Relaxed structures from a DFT study of interstitial H in amorphous Ga-Zn oxide (Ga:Zn = 1:2)

They can include metastable forms and reference structures, such as a clean host or a free molecule. Learned potentials proposed many of the starting structures, and made any amorphous part.

A periodic cell (Ga24HO84Zn48, charge +1), relaxed in HSE06:
157
Lattice="12.5606 0 0 0 12.5606 0 0 0 12.5606" pbc="T T T"
Zn 10.905 9.064 0.006
O 4.514 5.945 0.235
Zn 7.967 7.24 0.271
Zn 1.333 4.169 0.39
O 2.028 10.689 0.514
O 12.014 3.773 0.592
Zn 3.803 9.864 0.564
Zn 5.181 0.224 0.745
Ga 5.989 4.881 0.733
O 0.244 0.356 1.045
O 9.489 8.159 1.029
Ga 8.133 11.742 0.96
O 3.49 1.078 1.186
Zn 0.932 9.302 1.332
Ga 11.341 11.791 1.308
O 6.938 0.501 1.427
Zn 2.904 6.466 1.426
Zn 12.552 2.134 1.637
O 11.606 9.982 1.586
O 6.9 6.21 1.673
O 7.403 10.242 1.713
O 4.605 11.124 1.747
Zn 2.15 12.281 1.681
Ga 3.567 2.824 1.773
O 3.755 8.212 1.77
O 9.665 12.256 1.827
O 5.447 3.552 1.862
Zn 5.686 7.767 1.958
O 1.658 3.165 2.187
Zn 11.186 4.495 2.188
Zn 10.294 7.242 2.413
Ga 5.955 10.541 2.802
O 11.339 2.648 3.026
Zn 8.313 9.152 2.967
O 2.179 5.874 3.089
O 1.077 8.745 3.136
O 9.307 4.584 3.178
O 11.595 6.148 3.17
Zn 6.907 0.814 3.324
Zn 7.807 5.853 3.395
Zn 2.969 8.949 3.369
Zn 9.476 2.737 3.548
O 6.048 8.833 3.55
Zn 11.919 9.778 3.507
O 11.804 11.764 3.602
O 2.281 12.207 3.613
O 3.753 3.291 3.657
Ga 5.55 3.659 3.746
Ga 2.153 4.173 3.717
O 8.844 7.487 3.748
Zn 0.712 6.965 3.901
Zn 9.823 11.995 3.85
O 8.798 1.133 4.222
O 6.044 11.764 4.165
O 8.775 10.456 4.357
O 6.158 2.13 4.496
O 6.36 5.132 4.481
Zn 3.97 11.804 4.519
Ga 0.762 12.132 4.604
Zn 12.243 2.654 4.701
Zn 10.306 5.527 4.728
O 3.59 9.851 4.867
O 11.306 8.992 5.073
O 1.362 3.623 5.24
Zn 9.437 8.513 5.449
Zn 5.148 8.764 5.377
O 0.406 1.094 5.572
O 11.221 4.046 5.567
O 4.432 6.987 5.648
Zn 7.353 10.977 5.599
O 0.975 6.807 5.785
Zn 8.059 1.425 5.931
O 0.998 10.796 5.923
Zn 0.381 5.028 6.142
Ga 5.835 5.949 6.083
Zn 5.117 1.751 6.186
O 9.922 6.702 6.193
O 4.268 12.541 6.272
Ga 11.965 10.016 6.416
Zn 2.437 9.718 6.454
Zn 1.935 1.918 6.554
Zn 2.733 6.844 6.612
O 5.888 10.069 6.715
O 11.049 11.597 6.734
O 8.176 12.3 6.949
O 3.603 2.596 7.015
O 7.063 7.036 6.992
O 8.75 9.542 6.984
O 8.647 4.345 7.081
O 6.818 2.083 7.163
Zn 11.857 0.734 7.274
O 5.504 4.621 7.336
Zn 10.545 3.866 7.375
Zn 11.394 7.09 7.514
Ga 9.458 11.141 7.53
Ga 8.65 6.16 7.557
Ga 4.955 11.468 7.559
O 3.024 8.492 7.669
Zn 7.146 8.978 7.85
O 2.521 5.245 7.87
O 12.109 5.23 7.92
O 11.939 8.93 7.89
O 10.593 2.039 7.974
Ga 7.102 3.774 7.98
Ga 3.886 4.022 8.1
O 1.025 1.075 8.163
Zn 7.476 0.931 8.731
O 9.858 6.829 8.765
O 6.119 12.128 8.873
Ga 1.039 5.314 9.006
O 3.617 11.493 8.954
O 7.448 5.387 9.118
Zn 1.786 12.111 9.153
Zn 6.238 6.802 9.343
O 10.134 10.911 9.251
Zn 3 7.867 9.428
Ga 11.583 9.734 9.504
O 7.261 2.83 9.591
O 6.696 8.635 9.642
Zn 0.846 2.203 9.728
Ga 10.15 2.045 9.774
O 1.277 6.981 9.781
O 4.111 3.627 9.875
O 0.586 10.67 9.92
O 8.951 0.707 10.056
O 4.446 6.6 10.107
Ga 4.864 12.146 10.188
O 0.926 4.023 10.3
O 9.775 3.74 10.407
Ga 10.112 6.89 10.54
O 11.709 1.838 10.73
Zn 5.683 2.779 10.703
Ga 8.101 4.501 10.652
O 10.67 8.678 10.722
O 1.761 0.717 10.826
Ga 9.579 11.731 10.805
H 4.489 10.016 11.013
Zn 3.506 4.911 11.209
Zn 6.898 9.695 11.225
O 4.945 1.005 11.336
Zn 11.541 4.022 11.261
O 11.552 6.02 11.303
O 3.398 8.797 11.324
Zn 1.583 9.856 11.317
O 8.673 6.172 11.434
O 5.101 10.717 11.357
Zn 0 0.257 11.549
Ga 0.594 6.861 11.486
Ga 4.706 7.484 11.704
Zn 3.088 1.653 11.77
O 6.693 4.109 11.829
O 8.176 11.066 11.783
O 11.041 11.612 11.937
O 0.412 8.503 12.234
O 1.89 5.932 12.4
O 6.2 8.236 12.484
O 3.154 3.433 12.552

A periodic cell (Ga24HO84Zn48, charge +1), relaxed in r2SCAN:
157
Lattice="12.5606 0 0 0 12.5606 0 0 0 12.5606" pbc="T T T"
O 3.198 3.389 0.028
O 4.536 5.915 0.15
Zn 7.885 7.302 0.261
Zn 4 9.956 0.418
O 2.14 10.774 0.39
Zn 5.328 0.236 0.463
Zn 1.388 4.129 0.518
O 12.056 3.751 0.612
Ga 5.991 4.872 0.73
O 0.275 0.292 1.045
Ga 8.104 11.655 1.021
O 9.328 8.329 1.067
O 3.669 0.983 1.164
Zn 0.964 9.445 1.204
O 6.934 0.457 1.436
Zn 2.941 6.444 1.352
O 11.65 9.905 1.533
Ga 11.392 11.775 1.48
Zn 12.545 2.071 1.622
O 3.757 8.171 1.634
O 6.871 6.226 1.679
Zn 2.334 12.226 1.728
Ga 3.653 2.729 1.78
O 7.226 10.234 1.77
O 5.506 3.533 1.885
O 9.645 12.113 1.898
Zn 5.627 7.753 1.994
O 1.701 2.982 2.197
Zn 11.164 4.506 2.179
O 4.207 10.803 2.202
Zn 10.313 7.349 2.303
O 2.082 5.736 2.901
Ga 5.839 10.498 2.942
O 11.301 2.623 2.978
O 1.166 8.814 3.017
Zn 8.193 9.091 2.986
O 11.578 6.227 3.082
Zn 3.071 9.286 3.125
O 9.306 4.572 3.156
Zn 6.862 0.791 3.322
Zn 7.813 5.845 3.369
Zn 11.992 9.681 3.487
Zn 9.451 2.737 3.588
O 6.06 8.757 3.631
O 11.773 11.715 3.556
O 3.778 3.262 3.667
Ga 2.142 4.088 3.674
Zn 0.808 7 3.732
O 8.892 7.45 3.735
O 2.262 12.308 3.663
Ga 5.577 3.649 3.776
Zn 9.764 11.922 3.916
O 8.794 1.103 4.241
O 6.022 11.778 4.245
O 8.706 10.385 4.403
O 6.159 2.099 4.534
O 6.406 5.117 4.507
Zn 3.913 11.798 4.613
Ga 0.713 12.163 4.589
Zn 12.173 2.676 4.663
Zn 10.265 5.66 4.677
O 3.558 9.841 4.884
O 11.286 9.025 5.074
O 1.307 3.631 5.213
Zn 9.405 8.557 5.443
Zn 5.073 8.724 5.421
O 11.157 4.111 5.479
O 0.308 1.119 5.557
O 1.009 6.834 5.628
O 4.427 6.928 5.65
Zn 7.299 10.955 5.656
Zn 7.988 1.396 5.922
O 0.956 10.834 5.914
Zn 0.299 5.117 6.004
Ga 5.859 5.94 6.103
Zn 5.083 1.696 6.214
O 9.894 6.755 6.233
Zn 2.357 9.672 6.391
Ga 11.93 10.05 6.427
O 4.235 12.489 6.395
Zn 1.864 2.003 6.497
Zn 2.711 6.824 6.548
O 10.991 11.624 6.745
O 5.853 10.017 6.759
O 3.57 2.597 6.966
O 8.742 9.53 7.04
O 8.123 12.286 6.998
O 8.638 4.377 7.086
O 7.03 7.046 7.082
O 6.778 2.056 7.191
Zn 11.809 0.759 7.27
Zn 10.533 3.88 7.309
O 5.514 4.606 7.351
Zn 11.363 7.142 7.548
Ga 8.654 6.188 7.621
O 2.967 8.473 7.626
Ga 9.424 11.14 7.587
Ga 4.916 11.375 7.659
O 2.488 5.222 7.786
O 12.062 5.268 7.817
Zn 7.139 9.01 7.926
O 11.955 8.964 7.912
O 10.567 2.076 7.983
Ga 7.114 3.766 7.988
O 1 1.127 8.121
Ga 3.867 4.023 8.06
Zn 7.394 0.891 8.753
O 9.862 6.901 8.843
Ga 1.001 5.266 8.899
O 6.116 11.992 8.977
O 3.585 11.38 9.109
Zn 1.839 12.227 9.064
O 7.468 5.409 9.151
Zn 6.22 6.826 9.277
O 10.12 10.869 9.304
Zn 2.978 7.845 9.384
Ga 11.63 9.758 9.546
O 7.294 2.829 9.589
Zn 0.76 2.176 9.742
O 1.227 6.931 9.692
O 6.625 8.683 9.705
Ga 10.108 2.045 9.785
O 4.056 3.655 9.847
O 0.568 10.817 9.91
O 4.438 6.609 10.037
O 8.898 0.692 10.069
O 0.785 4.012 10.221
Ga 4.866 12.042 10.322
O 9.79 3.741 10.46
Zn 5.669 2.852 10.632
Ga 10.141 6.941 10.624
O 11.654 1.706 10.742
Ga 8.125 4.539 10.684
O 1.747 0.715 10.817
Ga 9.569 11.755 10.833
O 10.921 8.657 10.867
Zn 1.89 10.226 11.104
O 4.918 1.119 11.19
Zn 3.485 4.897 11.207
Zn 11.547 4.009 11.301
O 3.374 8.767 11.277
Zn 6.748 9.789 11.28
O 11.517 6.019 11.449
Ga 0.599 6.735 11.402
O 8.692 6.211 11.497
Zn 0.001 0.142 11.559
Ga 4.73 7.493 11.638
Zn 3.081 1.655 11.741
O 6.707 4.108 11.823
O 8.285 10.916 11.868
O 5.247 11.07 11.856
H 2.028 8.313 11.992
O 10.995 11.514 12.009
O 1.03 8.394 12.132
O 1.927 5.817 12.302
O 6.161 8.274 12.494
Zn 10.472 9.479 12.548

A periodic cell (Ga24HO84Zn48, charge +1), relaxed in HSE06:
157
Lattice="12.5606 0 0 0 12.5606 0 0 0 12.5606" pbc="T T T"
O 3.191 3.384 0.037
O 4.543 5.91 0.15
Zn 7.885 7.3 0.257
Zn 5.34 0.248 0.44
Zn 3.989 9.962 0.406
O 2.123 10.764 0.408
O 12.059 3.756 0.619
Zn 1.391 4.138 0.551
Ga 5.996 4.869 0.729
Ga 8.1 11.662 1.018
O 0.25 0.296 1.051
O 9.321 8.33 1.065
O 3.679 0.982 1.161
Zn 0.945 9.426 1.204
Zn 2.948 6.44 1.35
O 6.936 0.464 1.43
O 11.643 9.903 1.54
Ga 11.386 11.765 1.48
Zn 12.536 2.076 1.629
O 3.76 8.162 1.628
O 6.869 6.224 1.672
Zn 2.36 12.218 1.741
Ga 3.656 2.725 1.776
O 7.222 10.248 1.767
O 5.51 3.534 1.882
O 9.644 12.113 1.888
Zn 5.63 7.757 1.981
O 1.703 2.96 2.202
Zn 11.154 4.505 2.179
O 4.203 10.795 2.194
Zn 10.289 7.35 2.315
O 2.062 5.702 2.868
Ga 5.834 10.502 2.932
O 11.301 2.628 2.988
O 1.17 8.803 3.014
Zn 8.184 9.103 2.991
O 11.567 6.227 3.074
Zn 3.073 9.285 3.115
O 9.297 4.573 3.153
Zn 6.856 0.79 3.321
Zn 7.804 5.844 3.365
Zn 12.024 9.698 3.504
Zn 9.448 2.732 3.557
O 3.783 3.274 3.646
O 6.056 8.766 3.617
O 11.775 11.716 3.56
Ga 2.142 4.072 3.668
Zn 0.807 6.98 3.711
O 8.878 7.453 3.736
O 2.257 12.3 3.673
Ga 5.578 3.65 3.77
Zn 9.758 11.928 3.902
O 8.784 1.109 4.231
O 6.019 11.775 4.233
O 8.704 10.392 4.398
O 6.152 2.105 4.526
O 6.4 5.113 4.508
Zn 3.914 11.792 4.622
Ga 0.71 12.166 4.596
Zn 12.177 2.681 4.672
Zn 10.269 5.655 4.677
O 3.558 9.836 4.877
O 11.285 9.039 5.078
O 1.316 3.623 5.207
Zn 9.411 8.557 5.442
Zn 5.073 8.726 5.413
O 11.169 4.118 5.484
O 0.307 1.117 5.56
O 1.037 6.812 5.598
O 4.446 6.927 5.656
Zn 7.3 10.956 5.653
Zn 7.995 1.391 5.923
O 0.945 10.824 5.905
Zn 0.316 5.112 6.007
Ga 5.866 5.933 6.108
Zn 5.091 1.71 6.22
O 9.889 6.753 6.234
Zn 2.349 9.658 6.373
Ga 11.922 10.054 6.434
O 4.252 12.498 6.39
Zn 1.869 2.003 6.51
Zn 2.723 6.814 6.546
O 5.848 10.026 6.757
O 10.996 11.624 6.773
O 3.575 2.605 6.974
O 8.738 9.539 7.033
O 8.131 12.286 6.992
O 8.643 4.382 7.1
O 7.033 7.037 7.089
O 6.792 2.065 7.188
Zn 11.814 0.766 7.277
Zn 10.54 3.891 7.31
O 5.522 4.604 7.356
Ga 8.654 6.188 7.624
Zn 11.35 7.144 7.553
O 2.947 8.465 7.621
Ga 9.422 11.138 7.589
Ga 4.923 11.391 7.655
O 2.494 5.215 7.791
O 12.077 5.281 7.811
Zn 7.133 9.012 7.914
O 11.941 8.969 7.915
O 10.585 2.092 7.998
Ga 7.122 3.769 7.994
O 1.007 1.127 8.126
Ga 3.876 4.025 8.066
Zn 7.397 0.898 8.752
O 9.86 6.888 8.847
Ga 1.006 5.268 8.896
O 6.117 12.002 8.973
O 3.593 11.402 9.092
Zn 1.829 12.221 9.086
O 7.469 5.404 9.161
Zn 6.234 6.834 9.29
O 10.104 10.861 9.309
Zn 2.987 7.837 9.378
Ga 11.617 9.761 9.546
O 7.295 2.826 9.586
Zn 0.752 2.171 9.747
O 1.24 6.92 9.699
O 6.648 8.688 9.7
Ga 10.107 2.052 9.791
O 4.068 3.666 9.85
O 0.566 10.799 9.907
O 4.45 6.622 10.045
O 8.912 0.692 10.059
O 0.778 4.014 10.205
Ga 4.864 12.048 10.31
O 9.784 3.735 10.48
Zn 5.678 2.857 10.634
Ga 10.146 6.941 10.624
O 11.648 1.718 10.749
Ga 8.13 4.543 10.691
O 1.736 0.719 10.828
Ga 9.562 11.754 10.832
O 10.914 8.658 10.865
Zn 1.849 10.204 11.134
O 4.915 1.12 11.178
Zn 3.485 4.891 11.217
Zn 11.55 4.01 11.306
O 3.367 8.764 11.285
Zn 6.74 9.794 11.276
O 11.524 6.024 11.442
Ga 0.609 6.72 11.399
O 8.699 6.214 11.495
Zn 12.546 0.171 11.584
Ga 4.718 7.493 11.649
Zn 3.086 1.65 11.745
O 6.722 4.104 11.832
O 5.236 11.078 11.841
O 8.272 10.937 11.865
H 2.031 8.303 11.994
O 10.985 11.511 12.006
O 1.037 8.374 12.137
O 1.929 5.809 12.304
O 6.156 8.271 12.485
Zn 10.467 9.477 12.55

A periodic cell (Ga24HO84Zn48, charge +1), relaxed in r2SCAN:
157
Lattice="12.5606 0 0 0 12.5606 0 0 0 12.5606" pbc="T T T"
O 4.502 5.776 0.318
Zn 7.964 7.277 0.281
Zn 1.372 4.164 0.365
Zn 3.875 10.088 0.396
Zn 5.284 0.28 0.479
O 2.012 10.756 0.465
O 12.041 3.818 0.599
Ga 6.032 4.845 0.773
O 0.214 0.33 1.039
Ga 8.059 11.62 0.988
O 9.45 8.257 1.081
O 3.597 0.987 1.184
O 3.868 8.121 1.213
Zn 1.001 9.282 1.259
Ga 11.329 11.765 1.395
O 6.886 0.405 1.463
Zn 2.922 6.419 1.469
Zn 12.522 2.128 1.567
O 11.667 9.943 1.605
Ga 3.622 2.761 1.745
O 6.912 6.221 1.695
O 7.211 10.167 1.743
Zn 2.137 12.319 1.651
O 5.534 3.457 1.879
O 9.597 12.097 1.88
Zn 5.652 7.755 1.966
O 1.676 3.078 2.156
Zn 11.213 4.528 2.222
O 4.187 10.721 2.246
Zn 10.344 7.291 2.394
Zn 8.302 9.112 2.913
Ga 5.84 10.445 2.933
O 11.321 2.644 2.984
O 2.14 5.835 3.075
O 1.183 8.832 3.114
O 9.314 4.596 3.201
O 11.642 6.208 3.179
Zn 6.866 0.797 3.333
Zn 2.769 9.879 3.32
Zn 7.802 5.87 3.423
Zn 11.918 9.714 3.5
Zn 9.476 2.754 3.615
O 3.76 3.263 3.634
O 5.998 8.71 3.626
O 11.754 11.737 3.614
O 2.232 12.033 3.634
Ga 2.134 4.114 3.675
Ga 5.559 3.644 3.76
O 8.874 7.478 3.75
Zn 0.835 7.057 3.929
Zn 9.768 11.943 3.907
O 8.791 1.118 4.238
O 6.018 11.754 4.219
O 8.718 10.385 4.378
O 6.17 2.118 4.549
O 6.31 5.163 4.482
Ga 0.701 12.097 4.648
Zn 12.212 2.626 4.666
Zn 10.308 5.578 4.715
Zn 3.99 11.856 4.677
O 11.29 8.989 5.084
O 3.525 9.925 5.092
O 1.321 3.619 5.214
Zn 5.026 8.732 5.351
O 11.165 4.017 5.522
Zn 9.391 8.52 5.456
O 0.382 1.089 5.577
Zn 7.309 10.929 5.625
O 0.947 6.844 5.837
Zn 8.004 1.395 5.934
O 4.379 7.009 5.886
O 0.97 10.797 6.004
Zn 0.319 5.045 6.064
Ga 5.834 5.968 6.114
Zn 5.118 1.798 6.241
O 9.958 6.72 6.204
O 4.29 0.035 6.411
Ga 11.922 10.017 6.44
Zn 1.898 1.945 6.561
Zn 2.395 9.683 6.63
O 5.839 10.043 6.728
O 10.974 11.597 6.717
Zn 2.668 6.856 6.769
O 7.137 7.058 6.88
O 3.569 2.643 6.977
O 8.098 12.271 6.965
O 8.645 4.368 7.11
O 8.709 9.497 7.058
O 6.817 2.074 7.222
Zn 11.836 0.699 7.298
O 5.511 4.613 7.346
Zn 10.525 3.82 7.354
Zn 11.419 7.098 7.516
Ga 8.668 6.192 7.562
Ga 9.395 11.127 7.56
Ga 5.008 11.46 7.631
Zn 7.052 8.874 7.811
O 2.457 5.205 7.888
O 12.051 5.17 7.866
O 11.945 8.947 7.931
O 10.577 2.006 8.004
Ga 7.106 3.799 7.993
O 2.748 8.458 7.993
Ga 3.875 4.042 8.096
O 1.028 1.043 8.16
Zn 7.438 0.932 8.793
O 9.878 6.861 8.777
Ga 0.96 5.183 8.968
O 3.653 11.327 9.042
O 6.14 12.061 8.998
H 1.644 7.576 9.138
Zn 1.847 12.101 9.136
O 7.452 5.48 9.154
O 10.111 10.95 9.27
Zn 4.07 8.616 9.364
O 6.143 8.768 9.523
Ga 11.559 9.774 9.536
O 7.312 2.892 9.606
O 1.031 6.968 9.629
Zn 6.242 6.776 9.718
Ga 10.151 1.993 9.817
Zn 0.775 2.113 9.773
O 4.106 3.678 9.866
O 0.516 10.79 9.986
O 8.887 0.704 10.134
O 0.821 3.958 10.306
O 4.428 6.666 10.314
Ga 4.86 12.058 10.321
O 9.818 3.718 10.43
Ga 10.136 6.917 10.555
Zn 5.693 2.859 10.669
Ga 8.144 4.508 10.661
O 10.641 8.708 10.743
O 1.775 0.656 10.824
O 11.687 1.645 10.764
Ga 9.519 11.705 10.853
O 4.906 1.141 11.194
Zn 3.597 4.965 11.222
O 3.439 8.996 11.195
Zn 1.69 9.874 11.212
Zn 11.528 4.059 11.293
O 11.583 6.046 11.303
Zn 6.623 9.767 11.298
Zn 0.016 0.013 11.499
O 8.71 6.185 11.46
Ga 0.612 6.904 11.485
Zn 3.065 1.673 11.709
O 6.736 4.118 11.837
O 8.14 10.957 11.807
O 5.215 11.126 11.881
Ga 4.482 7.549 11.988
O 10.971 11.476 12.007
O 0.457 8.568 12.141
O 1.92 5.943 12.327
O 6.25 8.155 12.346
O 3.161 3.396 12.543
Zn 10.841 9.218 12.558

A periodic cell (Ga24HO84Zn48, charge +1), relaxed in HSE06:
157
Lattice="12.5606 0 0 0 12.5606 0 0 0 12.5606" pbc="T T T"
Zn 10.824 9.208 0.003
O 4.513 5.776 0.309
Zn 7.966 7.268 0.279
Zn 1.373 4.168 0.385
Zn 3.87 10.086 0.392
Zn 5.287 0.283 0.467
O 2.01 10.755 0.468
O 12.041 3.817 0.601
Ga 6.032 4.84 0.772
O 0.2 0.326 1.047
Ga 8.054 11.628 0.988
O 9.446 8.247 1.085
O 3.598 0.989 1.18
O 3.877 8.114 1.203
Zn 0.977 9.299 1.252
Ga 11.318 11.76 1.378
O 6.884 0.409 1.46
Zn 2.93 6.419 1.452
Zn 12.514 2.128 1.572
O 11.651 9.947 1.609
Ga 3.621 2.758 1.741
O 6.908 6.215 1.69
O 7.211 10.178 1.745
Zn 2.14 12.318 1.656
O 5.534 3.46 1.879
O 9.596 12.106 1.868
Zn 5.656 7.755 1.957
O 1.674 3.067 2.158
Zn 11.209 4.524 2.222
O 4.185 10.716 2.243
Zn 10.321 7.284 2.413
Zn 8.296 9.122 2.921
Ga 5.837 10.447 2.925
O 11.325 2.646 2.993
O 2.138 5.817 3.046
O 1.183 8.835 3.102
O 9.311 4.597 3.197
O 11.639 6.204 3.171
Zn 6.859 0.794 3.335
Zn 2.766 9.885 3.325
Zn 7.794 5.863 3.418
Zn 11.947 9.734 3.513
Zn 9.476 2.747 3.582
O 3.761 3.271 3.615
O 5.994 8.717 3.615
O 11.757 11.739 3.63
O 2.226 12.026 3.642
Ga 2.136 4.109 3.667
Ga 5.557 3.641 3.755
O 8.859 7.478 3.754
Zn 0.847 7.048 3.903
Zn 9.766 11.95 3.893
O 8.78 1.126 4.23
O 6.015 11.748 4.212
O 8.717 10.394 4.372
O 6.157 2.12 4.543
O 6.307 5.152 4.486
Zn 12.221 2.636 4.674
Zn 10.315 5.574 4.715
Zn 3.997 11.845 4.686
Ga 0.7 12.1 4.659
O 11.287 9.005 5.087
O 3.522 9.918 5.094
O 1.331 3.622 5.206
Zn 5.024 8.729 5.343
O 11.18 4.027 5.528
Zn 9.397 8.52 5.455
O 0.385 1.091 5.579
Zn 7.312 10.928 5.627
O 0.983 6.834 5.804
Zn 8.01 1.388 5.937
O 4.395 7.002 5.88
O 0.961 10.791 6.004
Zn 0.335 5.053 6.063
Ga 5.838 5.957 6.117
Zn 5.124 1.803 6.248
O 9.951 6.718 6.206
O 4.301 0.037 6.409
Ga 11.914 10.021 6.447
Zn 1.902 1.947 6.572
Zn 2.385 9.671 6.625
O 5.832 10.051 6.728
Zn 2.684 6.842 6.767
O 10.979 11.596 6.75
O 7.131 7.045 6.894
O 3.574 2.646 6.987
O 8.7 9.506 7.048
O 8.107 12.269 6.963
O 8.649 4.371 7.123
O 6.828 2.08 7.219
Zn 11.84 0.707 7.303
Zn 10.533 3.831 7.354
O 5.517 4.609 7.352
Zn 11.397 7.104 7.53
Ga 8.665 6.189 7.562
Ga 9.393 11.123 7.565
Ga 5.009 11.467 7.633
Zn 7.044 8.876 7.8
O 2.462 5.197 7.894
O 12.062 5.192 7.86
O 11.933 8.953 7.936
O 10.593 2.024 8.017
Ga 7.112 3.799 8
O 2.751 8.447 7.988
Ga 3.882 4.041 8.102
O 1.03 1.05 8.163
Zn 7.436 0.934 8.793
O 9.862 6.858 8.783
Ga 0.962 5.19 8.963
O 3.654 11.355 9.037
O 6.138 12.064 8.996
H 1.65 7.571 9.136
O 7.45 5.468 9.166
Zn 1.839 12.111 9.154
O 10.09 10.929 9.278
Zn 4.067 8.584 9.369
O 6.148 8.763 9.519
Ga 11.554 9.778 9.541
O 7.311 2.886 9.605
O 1.049 6.964 9.633
Zn 6.254 6.781 9.723
Ga 10.149 1.998 9.822
Zn 0.764 2.113 9.778
O 4.114 3.686 9.87
O 0.514 10.782 9.987
O 8.898 0.7 10.122
O 0.811 3.963 10.287
O 4.436 6.67 10.318
Ga 4.861 12.062 10.315
O 9.812 3.71 10.449
Ga 10.136 6.916 10.555
Zn 5.698 2.862 10.673
Ga 8.145 4.505 10.667
O 10.649 8.701 10.745
O 1.767 0.671 10.833
O 11.679 1.649 10.768
Ga 9.513 11.705 10.852
O 4.907 1.139 11.187
Zn 3.593 4.969 11.225
O 3.441 8.992 11.195
Zn 1.683 9.861 11.219
Zn 11.53 4.062 11.295
O 11.585 6.049 11.293
Zn 6.619 9.771 11.295
Zn 0.008 0.031 11.512
O 8.713 6.184 11.456
Ga 0.612 6.898 11.481
Zn 3.076 1.672 11.712
O 6.75 4.109 11.849
O 8.136 10.97 11.81
O 5.208 11.129 11.87
Ga 4.492 7.551 11.984
O 10.963 11.479 12.001
O 0.458 8.553 12.144
O 1.916 5.937 12.323
O 6.255 8.155 12.341
O 3.157 3.396 12.552

A periodic cell (Ga24HO84Zn48, charge -1), relaxed in r2SCAN:
157
Lattice="12.5606 0 0 0 12.5606 0 0 0 12.5606" pbc="T T T"
O 3.127 3.406 0.092
O 3.479 8.32 0.087
O 4.626 5.76 0.199
Zn 5.413 0.334 0.331
Zn 7.961 7.33 0.347
Zn 3.927 10.274 0.32
O 2.055 10.839 0.278
O 12.086 3.775 0.616
Zn 1.394 4.289 0.758
Ga 6.101 4.791 0.767
O 0.229 0.276 0.961
O 9.509 8.283 1.033
Ga 8.108 11.633 1.012
O 3.716 0.905 1.135
Zn 1.089 9.404 1.157
Zn 2.992 6.471 1.341
O 6.942 0.448 1.408
Ga 11.344 11.744 1.36
Zn 12.532 2.052 1.524
O 11.722 9.947 1.587
Zn 2.15 12.302 1.624
O 6.957 6.148 1.738
Ga 3.659 2.655 1.77
O 7.302 10.165 1.752
O 5.598 3.401 1.858
O 9.642 12.142 1.886
Zn 11.214 4.469 2.204
O 4.199 10.392 2.215
O 1.73 2.67 2.261
Zn 10.425 7.324 2.296
O 1.72 5.366 2.557
O 3.835 7.304 2.77
O 1.219 8.704 2.944
Zn 8.317 9.064 2.947
Ga 5.87 10.271 2.882
O 11.365 2.574 2.98
Zn 5.65 7.088 2.974
O 11.6 6.169 3.127
O 9.387 4.469 3.184
Zn 6.839 0.765 3.291
Zn 3.135 9.018 3.259
Zn 8.006 5.766 3.36
Zn 9.513 2.627 3.546
Zn 12.104 9.682 3.475
O 3.81 3.343 3.602
Ga 2.075 3.92 3.635
Zn 0.911 6.867 3.598
O 11.816 11.719 3.578
O 2.281 12.259 3.571
Ga 5.614 3.663 3.718
O 8.986 7.418 3.716
O 6.269 8.717 3.857
Zn 9.848 11.901 3.895
O 6.021 11.697 4.074
O 8.79 1.046 4.21
O 6.337 5.26 4.361
O 8.793 10.364 4.371
O 6.209 2.139 4.513
Zn 3.953 11.764 4.479
Ga 0.767 12.157 4.566
Zn 12.207 2.617 4.685
Zn 10.403 5.636 4.713
O 3.589 9.867 4.938
O 11.379 9.013 5.056
O 1.373 3.545 5.251
Zn 9.489 8.537 5.403
O 11.232 4.066 5.51
O 1.171 6.699 5.473
Zn 5.094 8.787 5.545
Zn 7.309 10.955 5.501
O 0.371 1.085 5.573
O 4.485 6.98 5.714
Zn 8.014 1.4 5.893
O 0.99 10.853 5.927
Zn 0.407 5.067 6.034
Ga 5.908 5.977 6.091
Zn 5.134 1.773 6.202
O 9.982 6.748 6.226
O 4.352 12.556 6.219
Zn 2.392 9.717 6.44
Ga 11.95 10.073 6.41
Zn 1.917 1.96 6.561
Zn 2.745 6.843 6.58
O 5.941 10.108 6.738
O 11.001 11.643 6.713
O 7.141 7.078 6.932
O 8.096 12.264 6.88
O 8.87 9.487 7.01
O 3.621 2.565 7.073
O 8.67 4.4 7.092
O 6.847 2.097 7.178
Zn 11.845 0.749 7.282
Zn 10.582 3.907 7.343
O 5.534 4.593 7.262
Ga 9.403 11.164 7.503
Ga 8.681 6.215 7.58
Zn 11.395 7.156 7.601
O 2.971 8.466 7.626
Ga 5.007 11.511 7.554
O 2.48 5.205 7.756
O 12.116 5.285 7.802
Zn 7.225 9.007 7.819
O 11.952 9.004 7.915
O 10.6 2.084 7.979
Ga 7.13 3.819 7.972
O 1.019 1.102 8.139
Ga 3.889 4.068 8.064
Zn 7.443 0.977 8.78
O 9.892 6.792 8.83
Ga 1.032 5.301 8.933
O 3.636 11.537 8.908
O 6.147 12.116 8.93
O 7.399 5.484 9.144
Zn 1.818 12.151 9.117
O 10.019 10.972 9.244
Zn 6.191 6.934 9.434
Zn 2.819 8.268 9.511
Ga 11.496 9.837 9.505
O 7.304 2.904 9.574
O 6.704 8.77 9.581
O 1.213 6.957 9.685
Ga 10.179 2.064 9.797
Zn 0.795 2.161 9.762
O 4.13 3.847 9.869
O 0.343 10.995 9.963
O 8.916 0.77 10.088
O 0.822 4.003 10.204
O 4.386 6.922 10.186
Ga 4.83 12.132 10.217
O 9.846 3.781 10.422
Zn 5.684 2.941 10.638
Ga 8.157 4.564 10.649
Ga 10.118 6.932 10.617
O 10.612 8.732 10.696
O 1.793 0.728 10.798
O 11.695 1.684 10.756
Ga 9.514 11.77 10.835
Zn 1.671 9.888 10.956
O 4.905 1.204 11.129
Zn 6.77 9.812 11.188
Zn 11.62 4.091 11.287
Zn 3.401 4.961 11.256
Zn 0.013 0.003 11.433
O 11.555 6.077 11.408
Ga 0.624 6.909 11.426
O 8.695 6.192 11.515
O 5.217 11.135 11.732
Zn 3.055 1.693 11.761
H 2.904 8.434 11.84
O 8.122 11.093 11.804
O 6.817 4.05 11.852
Ga 4.922 7.38 11.882
O 10.938 11.479 11.992
O 0.424 8.584 12.111
O 1.933 5.913 12.304
O 6.391 8.28 12.352
Zn 10.951 9.199 12.514
